Relaxed structures: Fm-3m ThGe(100) on Fm-3m ZrN(100)

5 cells of ThGe(100) on 9 of ZrN(100), with [031] along [011]; the film is strained by +1.2% and +1.2% in the plane and +0.0% along its normal. The learned potential PET-MAD placed the film on the substrate, for up to three pairs of terminations. DFT then relaxed up to 6 Å on each side of the interface, with the rest of the substrate held and the rest of the film rigid, and the same atoms of each slab alone.

The interface (20 Ge, 54 N, 20 Th and 54 Zr atoms), relaxed in r2SCAN+rVV10:
148
Lattice="9.716 0 0 0 9.716 0 0 0 38.4" pbc="T T F"
N 0.004 0.001 7.434
N 3.243 0.001 7.434
N 6.482 0.001 7.434
N 0.004 3.24 7.434
N 3.243 3.24 7.434
N 6.482 3.24 7.434
N 0.004 6.478 7.434
N 3.243 6.478 7.434
N 6.482 6.478 7.434
Zr 1.621 1.62 7.638
Zr 4.859 1.62 7.638
Zr 8.098 1.62 7.638
Zr 1.621 4.858 7.638
Zr 4.859 4.858 7.638
Zr 8.098 4.858 7.638
Zr 1.621 8.097 7.638
Zr 4.859 8.097 7.638
Zr 8.098 8.097 7.638
N 1.621 1.619 9.789
N 4.86 1.619 9.789
N 8.099 1.619 9.789
Zr 0 3.237 9.822
Zr 3.238 3.237 9.822
Zr 6.477 3.237 9.822
N 1.621 4.857 9.789
N 4.86 4.857 9.789
N 8.099 4.857 9.789
Zr 0 6.476 9.822
Zr 3.238 6.476 9.822
Zr 6.477 6.476 9.822
N 1.621 8.096 9.789
N 4.86 8.096 9.789
N 8.099 8.096 9.789
Zr 0 9.715 9.822
Zr 3.238 9.715 9.822
Zr 6.477 9.715 9.822
N 0 0 12.099
N 3.239 0 12.099
N 6.477 0 12.099
Zr 1.619 1.619 12.099
Zr 4.858 1.619 12.099
Zr 8.097 1.619 12.099
N 0 3.239 12.099
N 3.239 3.239 12.099
N 6.477 3.239 12.099
Zr 1.619 4.858 12.099
Zr 4.858 4.858 12.099
Zr 8.097 4.858 12.099
N 0 6.477 12.099
N 3.239 6.477 12.099
N 6.477 6.477 12.099
Zr 1.619 8.097 12.099
Zr 4.858 8.097 12.099
Zr 8.097 8.097 12.099
Zr 0 0 14.389
Zr 3.239 0 14.389
Zr 6.477 0 14.389
N 1.619 1.619 14.389
N 4.858 1.619 14.389
N 8.097 1.619 14.389
Zr 0 3.239 14.389
Zr 3.239 3.239 14.389
Zr 6.477 3.239 14.389
N 1.619 4.858 14.389
N 4.858 4.858 14.389
N 8.097 4.858 14.389
Zr 0 6.477 14.389
Zr 3.239 6.477 14.389
Zr 6.477 6.477 14.389
N 1.619 8.097 14.389
N 4.858 8.097 14.389
N 8.097 8.097 14.389
Zr 1.59 1.634 16.637
Zr 4.88 1.64 16.632
Zr 8.085 4.86 16.627
Zr 4.869 8.08 16.648
N 3.237 0.005 16.692
Zr 8.075 1.596 16.677
N 3.238 3.243 16.728
N 6.48 3.238 16.731
N 9.702 3.237 16.723
Zr 1.626 4.839 16.66
Zr 4.863 4.88 16.695
N 0.006 6.468 16.744
N 3.236 6.476 16.736
N 6.481 6.481 16.748
Zr 1.606 8.092 16.651
Zr 8.12 8.086 16.688
N 6.48 9.705 16.729
N 9.71 9.713 16.737
Zr 3.234 0.058 18.817
N 4.874 1.593 18.814
N 8.098 4.856 18.758
N 1.618 1.648 18.862
Zr 9.623 3.212 18.942
N 1.603 4.776 18.932
N 1.638 8.143 18.875
N 4.796 8.114 18.859
N 8.034 1.59 19.019
Zr 3.264 3.227 19
Zr 6.45 3.285 18.996
Zr 0.056 6.392 18.979
Zr 3.225 6.512 19.034
Zr 6.547 6.501 19.042
N 8.181 8.065 19.006
Zr 6.441 9.658 19
Zr 0.022 0.001 19.1
N 4.857 4.91 19.09
Ge 8.074 4.499 21.531
Ge 4.108 2.433 21.77
Ge 2.163 6.432 21.795
Ge 6.072 8.377 21.753
Ge 0.344 0.554 21.882
Th 7.245 1.581 21.934
Th 5.058 5.273 21.887
Th 1.302 3.543 22.012
Th 8.883 7.495 22.01
Th 3.171 9.228 22.121
Th 0.244 0.571 24.915
Ge 7.06 1.531 24.895
Th 4.176 2.531 24.881
Ge 1.228 3.481 24.915
Th 8.021 4.44 24.869
Ge 5.131 5.425 24.887
Th 2.211 6.371 24.894
Ge 9.014 7.341 24.923
Th 6.115 8.32 24.882
Ge 3.193 9.317 24.945
Ge 0.265 0.56 27.914
Th 7.069 1.53 27.901
Ge 4.151 2.503 27.914
Th 1.24 3.473 27.901
Ge 8.038 4.447 27.914
Th 5.126 5.416 27.901
Ge 2.208 6.39 27.914
Th 9.012 7.36 27.901
Ge 6.094 8.333 27.914
Th 3.183 9.303 27.901
Th 0.272 0.558 30.838
Th 4.159 2.501 30.838
Th 8.045 4.444 30.838
Th 2.216 6.388 30.838
Th 6.102 8.331 30.838
Ge 7.077 1.53 31.003
Ge 1.247 3.473 31.003
Ge 5.134 5.416 31.003
Ge 9.02 7.359 31.003
Ge 3.19 9.303 31.003

The strained slab of Fm-3m ThGe(100) alone (20 Ge and 20 Th atoms), relaxed in r2SCAN+rVV10:
40
Lattice="9.716 0 0 0 9.716 0 0 0 22.4" pbc="T T F"
Ge 0.244 0.475 6.621
Ge 4.13 2.418 6.621
Ge 8.017 4.361 6.621
Ge 2.187 6.304 6.621
Ge 6.073 8.248 6.622
Th 7.044 1.446 6.768
Th 1.214 3.389 6.768
Th 5.101 5.333 6.768
Th 8.987 7.276 6.767
Th 3.157 9.219 6.768
Th 0.24 0.476 9.673
Ge 7.041 1.447 9.7
Th 4.126 2.418 9.673
Ge 1.211 3.391 9.7
Th 8.012 4.361 9.673
Ge 5.098 5.334 9.701
Th 2.184 6.305 9.673
Ge 8.984 7.277 9.7
Th 6.068 8.248 9.673
Ge 3.154 9.22 9.7
Ge 0.237 0.474 12.706
Th 7.041 1.444 12.693
Ge 4.123 2.417 12.706
Th 1.212 3.387 12.693
Ge 8.009 4.36 12.706
Th 5.098 5.33 12.693
Ge 2.18 6.303 12.706
Th 8.984 7.273 12.693
Ge 6.066 8.247 12.706
Th 3.155 9.216 12.693
Th 0.244 0.472 15.63
Th 4.131 2.415 15.63
Th 8.017 4.358 15.63
Th 2.187 6.301 15.63
Th 6.074 8.245 15.63
Ge 7.049 1.444 15.795
Ge 1.219 3.387 15.795
Ge 5.106 5.33 15.795
Ge 8.992 7.273 15.795
Ge 3.162 9.216 15.795
